Relaxed surfaces of Os3Si3NaY (P4/nmm)

Miller indices refer to the conventional cell with roughly a = 4.2 Å, c = 15.8 Å. A slab's termination, or an adsorbate's site, needn't be the most stable one. Unless it was free, the lattice is the bulk crystal's, which may come from another functional.

A (001) slab (2 Na, 6 Os, 6 Si and 2 Y atoms), relaxed in r2SCAN:
16
Lattice="4.1503 0 0 0 4.1503 0 0 0 29.2452" pbc="T T F"
Y 1.038 1.038 7.716
Si 3.113 3.113 8.546
Os 3.113 1.038 9.77
Os 1.038 3.113 9.77
Si 1.038 1.038 10.953
Na 3.113 3.113 12.222
Si 1.038 1.038 13.475
Os 3.113 1.038 14.623
Os 1.038 3.113 14.623
Si 3.113 3.113 15.771
Na 1.038 1.038 17.023
Si 3.113 3.113 18.292
Os 3.113 1.038 19.475
Os 1.038 3.113 19.475
Si 1.038 1.038 20.699
Y 3.113 3.113 21.529

A (113) slab (8 Na, 24 Os, 24 Si and 8 Y atoms, net moment 1.4 μB), relaxed in r2SCAN:
64
Lattice="5.8694 0 0 2.9347 18.6318 0 0 0 25.0611" pbc="T T F"
Si 5.869 3.195 7.707
Y 2.935 3.909 8.075
Na 5.869 11.581 8.279
Na 5.869 17.212 8.281
Si 2.935 10.341 8.442
Si 2.935 15.974 8.357
Os 1.52 1.517 8.515
Os 4.349 1.517 8.515
Os 4.588 14.39 8.839
Os 7.151 14.39 8.839
Os 4.579 8.738 8.932
Os 7.159 8.738 8.932
Y 5.869 6.132 9.107
Si 2.935 18.362 9.113
Si 2.935 12.683 9.318
Si 2.935 6.984 9.469
Si 2.935 1.904 10.395
Y 5.869 2.649 10.632
Si 5.869 14.87 10.749
Si 5.869 9.227 10.832
Os 1.463 0.083 11.002
Os 4.406 0.083 11.002
Os 4.403 13.044 11.23
Os 7.336 13.044 11.23
Na 2.935 15.895 11.254
Os 1.47 7.395 11.384
Os 4.399 7.395 11.384
Na 2.935 10.262 11.365
Y 2.935 4.885 11.746
Si 5.869 17.038 11.83
Si 5.869 11.358 12.008
Si 5.869 5.647 12.186
Si 5.869 0.505 12.875
Si 2.935 13.425 13.053
Si 2.935 7.745 13.232
Y 2.935 1.266 13.315
Na 5.869 14.521 13.697
Os 4.405 17.388 13.677
Os 7.334 17.388 13.677
Na 5.869 8.888 13.807
Os 4.401 11.739 13.831
Os 7.337 11.739 13.831
Os 1.463 6.069 14.059
Os 4.406 6.069 14.059
Si 2.935 15.556 14.229
Si 2.935 9.913 14.312
Y 5.869 3.502 14.429
Si 2.935 4.247 14.667
Si 5.869 17.799 15.592
Si 5.869 12.1 15.743
Si 5.869 6.421 15.948
Y 5.869 0.02 15.954
Os 4.225 16.045 16.129
Os 7.514 16.045 16.129
Os 1.653 10.393 16.222
Os 4.216 10.393 16.222
Os 1.52 4.634 16.546
Os 4.349 4.634 16.546
Si 5.869 14.442 16.619
Si 5.869 8.809 16.704
Na 2.935 7.571 16.78
Na 2.935 13.203 16.782
Y 2.935 2.242 16.986
Si 5.869 2.956 17.354

A (101) slab (6 Na, 18 Os, 18 Si and 6 Y atoms, net moment 1 μB), relaxed in r2SCAN:
48
Lattice="4.1503 0 0 0 16.9369 0 0 0 27.0065" pbc="T T F"
Os 1.038 4.275 7.846
Na 1.038 13.267 7.879
Si 3.113 5.366 8.1
Os 3.113 15.682 8.62
Y 3.113 8.652 8.658
Si 1.038 16.791 8.804
Si 1.038 2.384 9.267
Os 1.038 10.406 9.458
Si 3.113 11.531 9.453
Os 3.113 3.519 9.659
Y 1.038 5.574 10.245
Si 3.113 13.973 10.207
Os 1.038 15.152 10.51
Na 3.113 0.587 11.034
Si 1.038 8.671 11.083
Os 3.113 9.905 11.343
Os 1.038 2.92 11.635
Na 1.038 12.317 11.9
Si 3.113 4.107 11.971
Os 3.113 14.638 12.495
Si 1.038 15.778 12.794
Y 3.113 7.389 12.879
Si 1.038 1.254 13.357
Os 1.038 9.473 13.356
Si 3.113 10.598 13.65
Os 3.113 2.379 13.65
Y 1.038 4.463 14.128
Si 3.113 13.011 14.213
Os 1.038 14.151 14.511
Si 1.038 7.745 15.036
Na 3.113 16.471 15.107
Os 3.113 8.932 15.371
Os 1.038 1.947 15.663
Si 3.113 3.181 15.924
Na 1.038 11.265 15.973
Os 3.113 13.636 16.497
Y 3.113 6.278 16.762
Si 1.038 14.816 16.799
Os 1.038 8.333 17.347
Os 3.113 1.446 17.549
Si 1.038 0.321 17.553
Si 3.113 9.468 17.74
Si 3.113 11.998 18.203
Y 1.038 3.199 18.348
Os 1.038 13.107 18.386
Si 1.038 6.486 18.907
Na 3.113 15.522 19.128
Os 3.113 7.577 19.161

A (112) slab (8 Na, 24 Os, 24 Si and 8 Y atoms, net moment 1.7 μB), relaxed in r2SCAN with the first 26 atoms held:
64
Lattice="5.8694 0 0 0 17.438 0 0 0 26.6791" pbc="T T F"
Si 2.935 1.975 11.261
Os 1.467 15.462 11.407
Os 4.402 15.462 11.407
Si 2.935 11.512 11.553
Na 0 12.712 11.983
Si 0 4.255 12.076
Y 2.935 5.084 12.373
Si 2.935 13.884 12.401
Os 1.467 9.908 12.539
Os 4.402 9.908 12.539
Os 1.467 2.591 13.04
Os 4.402 2.591 13.04
Y 0 7.415 13.206
Si 0 16.053 13.177
Si 2.935 8.244 13.502
Na 2.935 17.225 13.596
Si 0 0.988 14.025
Os 1.467 14.475 14.171
Os 4.402 14.475 14.171
Si 0 10.524 14.317
Na 2.935 11.724 14.746
Si 2.935 3.267 14.84
Y 0 4.096 15.136
Si 0 12.896 15.165
Os 1.467 8.92 15.302
Os 4.402 8.92 15.302
Si 0 0.303 7.946
Na 2.935 1.685 8.02
Si 0 2.665 8.66
Na 2.935 13.459 8.759
Os 1.652 16.313 8.786
Os 4.217 16.313 8.786
Si 0 12.279 9.083
Si 2.935 5.22 9.373
Si 0 14.751 9.6
Y 0 5.957 9.665
Os 1.615 10.746 9.805
Os 4.255 10.746 9.805
Os 1.451 3.574 10.226
Os 4.418 3.574 10.226
Y 2.935 8.257 10.459
Si 2.935 17.125 10.581
Si 0 9.159 10.705
Na 0 0.718 10.954
Os 1.454 1.654 15.819
Os 4.415 1.654 15.819
Y 2.935 6.433 16.009
Si 2.935 15.109 15.987
Si 0 7.193 16.154
Na 0 16.319 16.501
Si 2.935 0.01 16.839
Os 1.323 13.588 16.909
Os 4.546 13.588 16.909
Si 2.935 9.544 17.126
Si 0 2.586 17.585
Si 2.935 12.066 17.61
Na 0 10.839 17.761
Os 1.414 7.854 17.959
Os 4.455 7.854 17.959
Y 2.935 3.123 18.062
Os 1.39 0.895 18.4
Os 4.48 0.895 18.4
Y 0 5.535 18.722
Si 2.935 6.313 18.997

A (101) slab (10 Na, 30 Os, 30 Si and 10 Y atoms, net moment 3.3 μB), relaxed in r2SCAN:
80
Lattice="4.1503 0 0 0 33.1022 0 0 0 25.5939" pbc="T T F"
Os 3.113 33.043 7.832
Si 1.038 1.09 7.943
Si 1.038 3.615 8.011
Na 3.113 18.873 8.062
Y 1.038 6.616 8.348
Os 3.113 4.682 8.402
Os 1.038 21.54 8.449
Si 3.113 22.666 8.506
Y 3.113 25.994 8.679
Si 1.038 9.905 8.971
Si 3.113 28.988 9.064
Os 3.113 11.019 9.187
Os 1.038 27.867 9.191
Na 1.038 13.818 9.252
Si 3.113 31.474 9.552
Os 1.038 32.697 9.767
Os 3.113 16.279 9.896
Si 1.038 17.382 9.87
Na 3.113 2.024 10.049
Si 1.038 19.905 10.168
Os 1.038 4.444 10.349
Os 3.113 21.088 10.348
Si 3.113 5.682 10.535
Y 1.038 23.173 10.651
Y 3.113 8.879 10.899
Si 1.038 26.373 11.018
Os 1.038 11.019 11.127
Os 3.113 27.623 11.143
Si 3.113 12.215 11.245
Na 1.038 30.052 11.431
Si 3.113 14.7 11.631
Os 1.038 15.914 11.764
Os 3.113 32.433 11.751
Si 1.038 0.513 11.944
Na 3.113 18.347 12.104
Si 1.038 2.966 12.246
Os 3.113 4.128 12.394
Os 1.038 20.752 12.406
Y 1.038 6.237 12.647
Si 3.113 21.98 12.566
Y 3.113 25.304 12.947
Si 1.038 9.561 13.028
Os 3.113 10.789 13.188
Os 1.038 27.413 13.2
Si 3.113 28.575 13.348
Na 1.038 13.194 13.49
Si 3.113 31.029 13.65
Os 3.113 15.627 13.83
Os 1.038 32.211 13.842
Si 1.038 16.841 13.963
Na 3.113 1.489 14.163
Si 1.038 19.326 14.349
Os 1.038 3.918 14.451
Os 3.113 20.522 14.467
Si 3.113 5.168 14.576
Y 1.038 22.662 14.694
Y 3.113 8.369 14.943
Si 1.038 25.859 15.058
Os 1.038 10.454 15.246
Os 3.113 27.098 15.245
Si 3.113 11.637 15.426
Na 1.038 29.518 15.545
Si 3.113 14.159 15.724
Os 1.038 15.262 15.698
Os 3.113 31.946 15.827
Si 1.038 0.067 16.042
Na 3.113 17.723 16.341
Os 3.113 3.675 16.402
Os 1.038 20.522 16.407
Si 1.038 2.553 16.53
Si 3.113 21.636 16.623
Y 1.038 5.547 16.915
Si 1.038 8.875 17.088
Os 3.113 10.002 17.145
Y 3.113 24.925 17.246
Os 1.038 26.859 17.192
Na 1.038 12.668 17.532
Si 3.113 27.927 17.583
Si 3.113 30.451 17.651
Os 1.038 31.6 17.762

A (111) slab (8 Na, 24 Os, 24 Si and 8 Y atoms, net moment 2.4 μB), relaxed in r2SCAN:
64
Lattice="5.8694 0 0 2.9347 16.6807 0 0 0 28.0383" pbc="T T F"
Os 1.366 4.316 7.98
Os 4.503 4.316 7.98
Na 5.869 1.533 8.529
Si 2.935 0.353 8.923
Si 2.935 2.81 8.926
Y 2.935 6.124 9.3
Si 5.869 5.444 9.513
Y 5.869 8.575 9.906
Os 4.212 15.684 9.864
Os 7.527 15.684 9.864
Si 2.935 9.251 10.043
Na 2.935 12.868 10.384
Os 1.465 3.801 10.61
Os 4.404 3.801 10.61
Si 5.869 11.815 10.688
Si 5.869 14.272 10.864
Si 5.869 0.015 11.555
Os 4.386 10.293 11.598
Os 7.353 10.293 11.598
Na 2.935 1.145 11.718
Si 5.869 2.408 11.874
Si 2.935 4.736 12.265
Y 5.869 5.585 12.436
Os 4.402 15.123 12.593
Os 7.337 15.123 12.593
Y 2.935 7.899 12.86
Si 5.869 8.838 12.87
Si 2.935 11.265 13.261
Os 1.482 3.251 13.544
Os 4.387 3.251 13.544
Na 5.869 12.493 13.57
Si 2.935 13.716 13.807
Si 5.869 16.032 14.231
Na 5.869 0.573 14.469
Os 4.387 9.815 14.494
Os 7.352 9.815 14.494
Si 2.935 1.801 14.777
Si 5.869 4.228 15.168
Y 2.935 5.168 15.178
Os 4.403 14.624 15.445
Os 7.336 14.624 15.445
Y 5.869 7.481 15.602
Si 2.935 8.33 15.773
Si 5.869 10.658 16.164
Na 2.935 11.921 16.32
Os 1.484 2.773 16.44
Os 4.386 2.773 16.44
Si 5.869 13.051 16.483
Si 2.935 15.475 17.175
Si 5.869 1.251 17.35
Os 4.404 9.266 17.428
Os 7.335 9.266 17.428
Na 2.935 0.199 17.655
Si 2.935 3.816 17.995
Y 5.869 4.492 18.132
Os 4.592 14.063 18.174
Os 7.146 14.063 18.174
Si 5.869 7.622 18.525
Y 2.935 6.942 18.739
Si 2.935 10.257 19.112
Si 2.935 12.713 19.115
Na 5.869 11.534 19.509
Os 4.503 8.751 20.059
Os 7.235 8.751 20.059

A (103) slab (8 Na, 24 Os, 24 Si and 8 Y atoms, net moment 3.7 μB), relaxed in r2SCAN:
64
Lattice="4.1503 0 0 0 20.6072 0 0 0 29.0528" pbc="T T F"
Si 1.038 2.567 7.747
Si 1.038 10.106 8.342
Na 3.113 0.039 8.436
Os 3.113 3.333 8.52
Os 3.113 17.441 8.876
Os 3.113 10.882 9.094
Y 3.113 8.185 9.394
Si 1.038 18.372 9.478
Y 1.038 4.874 9.661
Si 3.113 15.323 9.764
Os 1.038 2.008 10.079
Na 1.038 13.046 10.419
Os 1.038 16.184 10.443
Os 1.038 9.801 10.732
Si 3.113 2.986 10.89
Si 1.038 20.384 10.967
Si 3.113 10.783 11.456
Si 1.038 7.563 11.62
Os 3.113 0.709 11.683
Na 3.113 18.113 11.873
Os 3.113 14.921 12.084
Os 3.113 8.568 12.369
Y 3.113 5.65 12.79
Si 1.038 15.873 12.786
Y 1.038 2.403 12.98
Si 3.113 12.728 12.977
Os 1.038 20.066 13.343
Os 1.038 13.683 13.71
Na 1.038 10.527 13.856
Os 1.038 7.338 14.035
Si 3.113 0.455 14.087
Si 1.038 17.876 14.313
Si 3.113 8.293 14.74
Si 1.038 5.107 14.966
Os 3.113 18.831 15.018
Na 3.113 15.642 15.196
Os 3.113 12.486 15.343
Os 3.113 6.103 15.71
Y 3.113 3.159 16.073
Si 1.038 13.441 16.075
Si 3.113 10.296 16.267
Y 1.038 20.519 16.263
Os 1.038 17.6 16.684
Os 1.038 11.248 16.969
Na 1.038 8.056 17.179
Os 1.038 4.853 17.37
Si 3.113 18.606 17.433
Si 1.038 15.385 17.597
Si 3.113 5.785 18.086
Si 1.038 2.575 18.163
Os 3.113 16.368 18.32
Os 3.113 9.985 18.61
Na 3.113 13.123 18.634
Os 3.113 3.554 18.974
Si 1.038 10.846 19.289
Y 3.113 0.688 19.392
Si 3.113 7.797 19.575
Y 1.038 17.984 19.659
Os 1.038 15.287 19.958
Os 1.038 8.728 20.177
Os 1.038 2.228 20.533
Na 1.038 5.522 20.617
Si 3.113 16.062 20.711
Si 3.113 2.994 21.306

A (102) slab (6 Na, 18 Os, 18 Si and 6 Y atoms, net moment 2.3 μB), relaxed in r2SCAN with the first 28 atoms held:
48
Lattice="4.1503 0 0 0 18.3993 0 0 0 30.0565" pbc="T T F"
Os 3.113 7.986 11.915
Si 1.038 17.463 12.055
Os 1.038 13.25 12.25
Os 3.113 0.115 12.586
Y 3.113 5.155 12.809
Na 1.038 10.176 13.021
Na 3.113 15.389 13.331
Y 1.038 2.01 13.544
Os 1.038 7.05 13.767
Os 3.113 12.314 14.102
Si 3.113 8.102 14.298
Os 1.038 17.578 14.438
Si 1.038 13.342 14.622
Si 3.113 0.288 14.999
Si 1.038 5.005 15.058
Si 3.113 10.35 15.434
Os 3.113 6.114 15.618
Si 1.038 15.59 15.758
Os 1.038 11.378 15.954
Os 3.113 16.642 16.29
Y 3.113 3.283 16.513
Na 1.038 8.303 16.725
Na 3.113 13.516 17.035
Y 1.038 0.138 17.248
Os 1.038 5.178 17.47
Os 3.113 10.442 17.806
Si 3.113 6.229 18.002
Os 1.038 15.706 18.142
Si 1.038 8.691 7.666
Os 3.113 9.616 8.254
Y 3.113 7.049 9.113
Na 1.038 12.129 9.144
Os 1.038 8.901 10.068
Os 3.113 14.189 10.545
Si 3.113 9.991 10.585
Si 1.038 15.222 10.95
Si 1.038 6.886 11.374
Si 3.113 12.174 11.725
Si 1.038 11.518 18.331
Si 3.113 16.806 18.683
Si 3.113 8.47 19.107
Os 1.038 9.503 19.512
Si 1.038 13.701 19.471
Os 3.113 14.791 19.988
Na 3.113 11.563 20.912
Y 1.038 16.643 20.944
Os 1.038 14.076 21.803
Si 3.113 15.002 22.39
